Relaxed structures from a DFT study of these cases:
- bis(tert-butylimido)bis(dimethylamido)molybdenum adsorbed on β-Si3N4(0001) with 6.0 OH and 6.0 NH per nm²
- the reaction O-H* + Mo(NtBu)2(NMe2)2 → O-Mo(NtBu)2(NMe2)* + HNMe2 (Mo(NtBu)2(NMe2)2 = bis(tert-butylimido)bis(dimethylamido)molybdenum) on β-Si3N4(0001) with 6.0 OH and 6.0 NH per nm²
- the reaction O-H* + Mo(NtBu)2(NMe2)2 → O-Mo(NtBu)(NHtBu)(NMe2)2* (Mo(NtBu)2(NMe2)2 = bis(tert-butylimido)bis(dimethylamido)molybdenum) on β-Si3N4(0001) with 6.0 OH and 6.0 NH per nm²

They can include metastable forms and reference structures, such as a clean host or a free molecule. Learned potentials proposed many of the starting structures, and made any amorphous part.

A slab (C12H66MoN64O9Si45), relaxed in r2SCAN+rVV10 with the first 60 atoms held:
197
Lattice="13.1581 0 0 -6.5791 11.3953 0 0 0 30" pbc="T T F"
H 10.907 0.976 6
H 6.859 1.361 6
H 1.971 1.461 6
H 4.328 4.775 6
H 0.28 5.159 6
H 8.55 5.26 6
H -2.251 8.573 6
H 6.859 8.958 6
H 1.971 9.058 6
H 4.546 1.866 6.36
H -0.657 2.727 6.36
H 9.268 3.005 6.359
H -2.033 5.664 6.36
H 5.922 6.525 6.36
H 2.69 6.803 6.359
H 4.546 9.463 6.36
H -0.657 10.323 6.36
H -3.89 10.602 6.359
N 8.772 0 7.197
Si 10.487 0.212 7.197
Si 7.731 1.378 7.197
Si 1.52 2.207 7.197
N -0.203 2.392 7.197
N 4.609 2.426 7.197
N 8.752 2.779 7.197
N 2.193 3.798 7.197
Si 3.908 4.011 7.197
Si 1.152 5.177 7.197
Si 8.099 6.006 7.197
N -1.97 6.225 7.197
N 6.376 6.19 7.197
N 2.173 6.577 7.197
N -4.386 7.597 7.197
Si -2.672 7.809 7.197
Si 7.731 8.975 7.197
Si 1.52 9.804 7.197
N -0.203 9.989 7.197
N 4.609 10.023 7.197
N -4.406 10.375 7.197
N 4.386 0 8.649
N 10.985 1.02 8.649
N 1.97 1.372 8.649
N 6.782 1.406 8.649
Si 5.059 1.591 8.649
Si -1.152 2.42 8.649
Si 9.251 3.586 8.649
N -2.193 3.798 8.649
N 4.406 4.818 8.649
N 0.203 5.205 8.649
N 8.549 5.171 8.649
Si -1.52 5.39 8.649
Si 5.427 6.218 8.649
Si 2.672 7.384 8.649
N 4.386 7.597 8.649
N -2.173 8.617 8.649
N 1.97 8.969 8.649
N 6.782 9.003 8.649
Si 5.059 9.188 8.649
Si -1.152 10.017 8.649
Si -3.908 11.183 8.649
Si 10.487 0.202 10.102
Si 7.738 1.39 10.096
Si 1.511 2.213 10.095
N -0.216 2.395 10.099
N 4.617 2.411 10.098
N 8.76 2.791 10.097
N 2.195 3.804 10.118
Si 3.914 3.998 10.099
Si 1.159 5.19 10.103
Si 8.084 6.007 10.098
N -1.964 6.205 10.103
N 6.358 6.2 10.099
N 2.188 6.59 10.1
N -4.386 7.597 10.122
Si -2.664 7.792 10.098
Si 7.739 8.987 10.097
Si 1.503 9.804 10.097
N -0.223 9.99 10.1
N 4.613 10.008 10.103
N -4.395 10.389 10.1
N 2.188 11.393 10.117
N 1.99 1.396 11.536
N 6.797 1.427 11.548
N 4.425 4.793 11.55
N 1.939 8.969 11.548
N 6.797 9.024 11.549
N 10.969 1.004 11.55
Si 5.076 1.583 11.558
Si -1.16 2.397 11.564
Si 9.247 3.602 11.558
N 0.222 5.225 11.557
N 8.518 5.172 11.55
Si -1.498 5.375 11.567
Si 5.415 6.21 11.562
Si 2.665 7.399 11.565
N -2.164 8.586 11.552
Si 5.075 9.194 11.572
Si -1.168 9.998 11.561
Si -3.913 11.208 11.558
N 10.962 3.793 11.65
N 4.386 7.603 11.669
N -2.192 11.39 11.662
N -0.137 2.382 12.918
Si 10.477 0.242 13.031
Si 7.732 1.358 13.01
Si 1.539 2.224 13.004
N 4.576 2.437 12.972
N 8.757 2.737 12.971
Si 3.9 4.017 13.015
Si 1.145 5.145 13.034
Si 8.116 6.013 13.016
N -2.012 6.235 12.972
N 6.411 6.223 12.97
N 2.183 6.525 12.969
Si -2.687 7.811 13.018
Si 7.733 8.957 13.007
Si 1.529 9.816 13.007
N -0.175 10.017 12.969
N 4.569 10.052 12.983
N -4.409 10.337 12.965
N 2.187 11.39 13.142
N 2.207 3.8 13.151
N -4.386 7.595 13.152
H 4.089 1.816 13.618
H 9.553 2.61 13.6
H -2.461 5.61 13.641
H 2.955 6.434 13.628
H 6.112 6.948 13.622
H 4.106 9.427 13.642
H -3.643 10.257 13.634
H -0.476 10.743 13.62
H -0.649 2.408 13.794
H 6.008 1.959 14.204
H 8.469 4.212 14.185
H 5.289 5.206 14.21
H 1.873 8.017 14.198
H -1.313 9.007 14.22
H 1.801 0.457 14.251
O 10.948 1.176 14.262
O 6.748 1.336 14.318
O 2.049 1.393 14.319
O 4.384 4.868 14.322
O 8.622 5.166 14.318
H -0.538 5.787 14.264
O -2.224 8.683 14.322
O 6.761 8.899 14.32
O 2.029 8.972 14.315
H 6.047 9.556 14.303
O 0.204 5.171 14.362
H 10.86 0.878 15.269
H 4.548 7.63 15.37
H 8.585 0.737 16.19
H -4.037 11.131 16.163
C 4.097 7.452 16.349
H -5.166 9.753 16.259
H 6.854 7.373 16.415
H 3.147 7.984 16.39
H 2.7 10.514 16.375
H 9.956 2.686 16.505
H 3.915 6.381 16.452
C 9.268 0.125 16.792
N 10.618 0.7 16.758
C -4.758 10.604 16.799
H 1.83 1.905 16.989
N 0.759 0.117 17.202
C 10.588 2.1 17.185
H 11.59 2.534 17.151
N 5.289 9.352 17.223
C 6.375 7.201 17.38
H 6.212 6.129 17.508
C 5.037 7.947 17.452
H -4.202 10.239 17.673
Mo 5.511 11.02 17.694
H 8.875 0.082 17.815
C 1.291 1.349 17.764
H 0.488 1.985 18.141
H 10.191 2.207 18.202
H 7.047 7.551 18.166
H 1.98 1.142 18.594
C 4.382 7.748 18.819
H 3.437 8.291 18.869
H 4.187 6.688 18.992
N 5.283 11.301 19.407
H 5.036 8.119 19.609
H 9.587 0.086 20.792
C 5.168 11.336 20.839
H 11.21 2.043 20.852
H 3.617 9.824 20.921
H -0.212 1.739 21.01
H 6.106 9.402 21.135
H -5.921 10.763 21.129
C 3.774 10.852 21.249
C 11.956 1.388 21.304
C 6.247 10.436 21.451
H 3.657 10.895 22.334
H 11.869 1.457 22.391
H 6.202 10.476 22.541

A slab (C10H59MoN63O9Si45), relaxed in r2SCAN+rVV10 with the first 60 atoms held:
187
Lattice="13.1581 0 0 -6.5791 11.3953 0 0 0 30" pbc="T T F"
H 10.907 0.976 6
H 6.859 1.361 6
H 1.971 1.461 6
H 4.328 4.775 6
H 0.28 5.159 6
H 8.55 5.26 6
H -2.251 8.573 6
H 6.859 8.958 6
H 1.971 9.058 6
H 4.546 1.866 6.36
H -0.657 2.727 6.36
H 9.268 3.005 6.359
H -2.033 5.664 6.36
H 5.922 6.525 6.36
H 2.69 6.803 6.359
H 4.546 9.463 6.36
H -0.657 10.323 6.36
H -3.89 10.602 6.359
N 8.772 0 7.197
Si 10.487 0.212 7.197
Si 7.731 1.378 7.197
Si 1.52 2.207 7.197
N -0.203 2.392 7.197
N 4.609 2.426 7.197
N 8.752 2.779 7.197
N 2.193 3.798 7.197
Si 3.908 4.011 7.197
Si 1.152 5.177 7.197
Si 8.099 6.006 7.197
N -1.97 6.225 7.197
N 6.376 6.19 7.197
N 2.173 6.577 7.197
N -4.386 7.597 7.197
Si -2.672 7.809 7.197
Si 7.731 8.975 7.197
Si 1.52 9.804 7.197
N -0.203 9.989 7.197
N 4.609 10.023 7.197
N -4.406 10.375 7.197
N 4.386 0 8.649
N 10.985 1.02 8.649
N 1.97 1.372 8.649
N 6.782 1.406 8.649
Si 5.059 1.591 8.649
Si -1.152 2.42 8.649
Si 9.251 3.586 8.649
N -2.193 3.798 8.649
N 4.406 4.818 8.649
N 0.203 5.205 8.649
N 8.549 5.171 8.649
Si -1.52 5.39 8.649
Si 5.427 6.218 8.649
Si 2.672 7.384 8.649
N 4.386 7.597 8.649
N -2.173 8.617 8.649
N 1.97 8.969 8.649
N 6.782 9.003 8.649
Si 5.059 9.188 8.649
Si -1.152 10.017 8.649
Si -3.908 11.183 8.649
N 8.768 -0.001 10.118
Si 10.488 0.202 10.099
Si 7.738 1.39 10.098
Si 1.507 2.212 10.099
N -0.22 2.394 10.101
N 4.611 2.409 10.099
N 8.764 2.791 10.099
N 2.193 3.802 10.121
Si 3.914 3.998 10.099
Si 1.162 5.194 10.097
Si 8.085 6.005 10.098
N -1.965 6.205 10.1
N 6.359 6.19 10.099
N 2.19 6.591 10.1
N -4.38 7.591 10.116
Si -2.661 7.794 10.099
Si 7.742 8.978 10.095
Si 1.502 9.805 10.1
N -0.223 9.996 10.1
N 4.619 10.012 10.1
N -4.4 10.388 10.099
N 10.965 1.015 11.548
N 6.794 1.434 11.549
N 0.221 5.234 11.548
N 6.802 8.975 11.54
N 1.959 1.387 11.552
Si 5.072 1.582 11.56
Si -1.169 2.402 11.564
Si 9.246 3.6 11.561
N 4.422 4.79 11.554
N 8.515 5.167 11.551
Si -1.5 5.386 11.563
Si 5.415 6.209 11.561
Si 2.673 7.41 11.562
N -2.155 8.587 11.55
N 1.94 8.971 11.551
Si 5.088 9.19 11.563
Si -1.166 10.003 11.565
Si -3.924 11.198 11.565
N -2.193 3.801 11.664
N 4.391 7.6 11.658
N -2.199 11.393 11.664
N 4.592 10.077 12.93
N -4.428 10.312 12.934
Si 10.47 0.22 13.015
Si 7.73 1.359 13.012
Si 1.526 2.212 13.013
N -0.167 2.411 12.956
N 4.558 2.434 12.972
N 8.759 2.736 12.974
Si 3.887 4.016 13.014
Si 1.157 5.165 13.009
Si 8.114 6.008 13.016
N -2.008 6.241 12.974
N 6.408 6.222 12.976
N 2.192 6.533 12.964
Si -2.688 7.824 13.017
Si 7.732 8.943 13.001
Si 1.546 9.812 13.022
N -0.165 10.018 12.969
N 8.765 0.003 13.136
N 2.19 3.802 13.148
N 8.779 7.579 13.133
H 4.087 1.808 13.624
H 9.539 2.627 13.623
H -2.493 5.619 13.621
H 2.961 6.448 13.628
H 6.094 6.93 13.638
H -0.468 10.737 13.625
H -0.518 3.034 13.68
H -3.815 10.451 13.729
H 4.527 9.512 13.768
H 6.008 1.965 14.21
H 8.464 4.215 14.212
H 5.277 5.196 14.212
H -0.569 5.794 14.173
H 1.857 8.032 14.242
H -1.304 9 14.219
O 6.745 1.339 14.318
O 2.025 1.363 14.312
O 4.367 4.869 14.327
O 0.175 5.177 14.313
O 8.623 5.169 14.324
O -2.212 8.669 14.333
O 6.751 8.9 14.311
O 2.027 8.982 14.341
O 10.841 1.055 14.368
H 11.757 1.3 14.558
H 6.835 9.685 14.889
H -1.734 4.018 15.42
Mo 1.318 1.131 16.098
H 10.39 2.746 16.105
H 4.677 2.904 16.291
C 11.079 3.556 16.346
H -3.786 10.028 16.338
N -0.15 2.066 16.353
H 5.102 1.187 16.468
H -4.959 8.727 16.514
N -5.803 10.66 16.474
H 0.426 4.68 16.653
H 5.282 10.893 16.734
C -4.716 9.746 16.835
H 10.543 4.315 16.919
H 5.869 9.22 16.854
C 4.906 2.113 17.009
C 6.093 10.265 17.098
N 2.585 1.547 17.209
C -0.886 3.034 17.154
H 5.814 2.389 17.549
C 0.037 4.188 17.544
H -4.546 9.746 17.919
C 3.737 1.93 17.985
H 3.23 4.036 18.03
H 11.116 1.48 18.14
H 0.87 3.815 18.138
H -0.517 4.919 18.138
H 6.149 10.349 18.191
C 11.769 2.312 18.41
H -2.326 11.269 18.447
C 3.468 3.236 18.733
C 4.044 0.803 18.978
H -0.546 1.926 18.986
H 11.204 3.006 19.035
H 4.354 3.525 19.301
H 2.635 3.118 19.428
H 3.195 0.642 19.644
H 4.917 1.063 19.58

A slab (C10H59MoN63O9Si45), relaxed in r2SCAN+rVV10 with the first 60 atoms held:
187
Lattice="13.1581 0 0 -6.5791 11.3953 0 0 0 30" pbc="T T F"
H 10.907 0.976 6
H 6.859 1.361 6
H 1.971 1.461 6
H 4.328 4.775 6
H 0.28 5.159 6
H 8.55 5.26 6
H -2.251 8.573 6
H 6.859 8.958 6
H 1.971 9.058 6
H 4.546 1.866 6.36
H -0.657 2.727 6.36
H 9.268 3.005 6.359
H -2.033 5.664 6.36
H 5.922 6.525 6.36
H 2.69 6.803 6.359
H 4.546 9.463 6.36
H -0.657 10.323 6.36
H -3.89 10.602 6.359
N 8.772 0 7.197
Si 10.487 0.212 7.197
Si 7.731 1.378 7.197
Si 1.52 2.207 7.197
N -0.203 2.392 7.197
N 4.609 2.426 7.197
N 8.752 2.779 7.197
N 2.193 3.798 7.197
Si 3.908 4.011 7.197
Si 1.152 5.177 7.197
Si 8.099 6.006 7.197
N -1.97 6.225 7.197
N 6.376 6.19 7.197
N 2.173 6.577 7.197
N -4.386 7.597 7.197
Si -2.672 7.809 7.197
Si 7.731 8.975 7.197
Si 1.52 9.804 7.197
N -0.203 9.989 7.197
N 4.609 10.023 7.197
N -4.406 10.375 7.197
N 4.386 0 8.649
N 10.985 1.02 8.649
N 1.97 1.372 8.649
N 6.782 1.406 8.649
Si 5.059 1.591 8.649
Si -1.152 2.42 8.649
Si 9.251 3.586 8.649
N -2.193 3.798 8.649
N 4.406 4.818 8.649
N 0.203 5.205 8.649
N 8.549 5.171 8.649
Si -1.52 5.39 8.649
Si 5.427 6.218 8.649
Si 2.672 7.384 8.649
N 4.386 7.597 8.649
N -2.173 8.617 8.649
N 1.97 8.969 8.649
N 6.782 9.003 8.649
Si 5.059 9.188 8.649
Si -1.152 10.017 8.649
Si -3.908 11.183 8.649
N 8.771 0 10.12
Si 10.491 0.199 10.099
Si 7.739 1.391 10.098
Si 1.509 2.213 10.098
N -0.22 2.393 10.103
N 4.616 2.412 10.098
N 8.767 2.789 10.1
N 2.193 3.804 10.115
Si 3.913 3.998 10.095
Si 1.159 5.191 10.098
Si 8.086 6.006 10.099
N -1.968 6.204 10.1
N 6.36 6.194 10.098
N 2.184 6.592 10.1
N -4.383 7.594 10.121
Si -2.663 7.795 10.101
Si 7.741 8.984 10.096
Si 1.501 9.807 10.098
N -0.224 9.995 10.103
N 4.613 10.006 10.1
N -4.397 10.388 10.1
N 1.968 1.394 11.545
N 4.419 4.796 11.543
N 0.217 5.232 11.548
N 6.794 8.988 11.538
N 10.992 0.994 11.554
N 6.798 1.432 11.551
Si 5.075 1.589 11.562
Si -1.155 2.398 11.574
Si 9.249 3.6 11.563
N 8.52 5.168 11.551
Si -1.504 5.383 11.564
Si 5.415 6.207 11.558
Si 2.662 7.405 11.562
N -2.162 8.589 11.554
N 1.939 8.975 11.55
Si 5.081 9.179 11.558
Si -1.174 10.006 11.567
Si -3.922 11.203 11.568
N 4.383 0.006 11.662
N -2.189 3.792 11.669
N 4.382 7.596 11.661
N -4.438 10.318 12.925
Si 10.472 0.214 13.015
Si 7.73 1.357 13.016
Si 1.55 2.212 13.017
N -0.151 2.401 12.97
N 4.575 2.453 12.973
N 8.761 2.73 12.973
Si 3.888 4.028 13.006
Si 1.149 5.162 13.012
Si 8.113 6.007 13.019
N -2.023 6.24 12.965
N 6.407 6.216 12.971
N 2.176 6.54 12.97
Si -2.697 7.826 13.025
Si 7.729 8.95 13.007
Si 1.531 9.815 13.016
N -0.172 10.02 12.973
N 4.573 10.036 12.968
N 8.771 -0.001 13.143
N 2.194 3.812 13.133
N 8.766 7.586 13.158
H 4.086 1.831 13.618
H 9.534 2.639 13.631
H -2.483 5.618 13.628
H 2.953 6.437 13.622
H 6.117 6.954 13.614
H 4.105 9.413 13.627
H -0.481 10.732 13.634
H -0.495 3.045 13.68
H -3.979 10.58 13.79
H 6.011 1.955 14.225
H 8.441 4.217 14.229
H 5.269 5.245 14.176
H -0.566 5.766 14.226
H 1.875 8.029 14.223
H -1.295 8.984 14.225
H 6.026 9.565 14.222
O 10.899 1.059 14.346
O 6.748 1.326 14.322
O 2.116 1.37 14.274
O 4.36 4.912 14.298
O 0.175 5.143 14.323
O 8.62 5.167 14.326
O -2.198 8.645 14.343
O 6.741 8.912 14.311
O 2.052 8.98 14.32
H 11.847 1.215 14.467
H 11.299 3.015 15.868
Mo 1.873 1.186 16.202
H 5.193 3.464 16.174
H -0.566 3.997 16.583
H 3.154 4.882 16.55
H -2.557 9.493 16.636
N 0.192 1.428 16.666
H -4.885 8.792 16.662
N -4.211 10.778 16.736
H -2.147 11.214 16.701
H 10.783 0.716 16.802
C -1.368 3.291 16.803
H 7.007 9.998 16.922
N 2.968 2.262 17.019
C -2.832 10.455 17.08
C 5.19 3.166 17.223
C -5.126 9.734 17.167
H 5.612 2.163 17.309
H -2.108 3.782 17.438
C -0.813 2.05 17.509
C 3.167 4.605 17.604
C 11.231 1.023 17.747
C 3.758 3.202 17.772
H 5.825 3.859 17.78
H 2.147 4.642 17.99
H 3.771 5.333 18.151
H -2.711 10.388 18.17
H 11.631 0.142 18.253
H -5.04 9.575 18.251
H 10.453 1.459 18.377
H 0.605 3.188 18.681
C -0.184 2.454 18.844
C 3.751 2.78 19.245
H 0.252 1.583 19.337
H 4.159 1.773 19.352
H -0.938 2.889 19.503
H 2.735 2.786 19.641
H 4.361 3.468 19.833
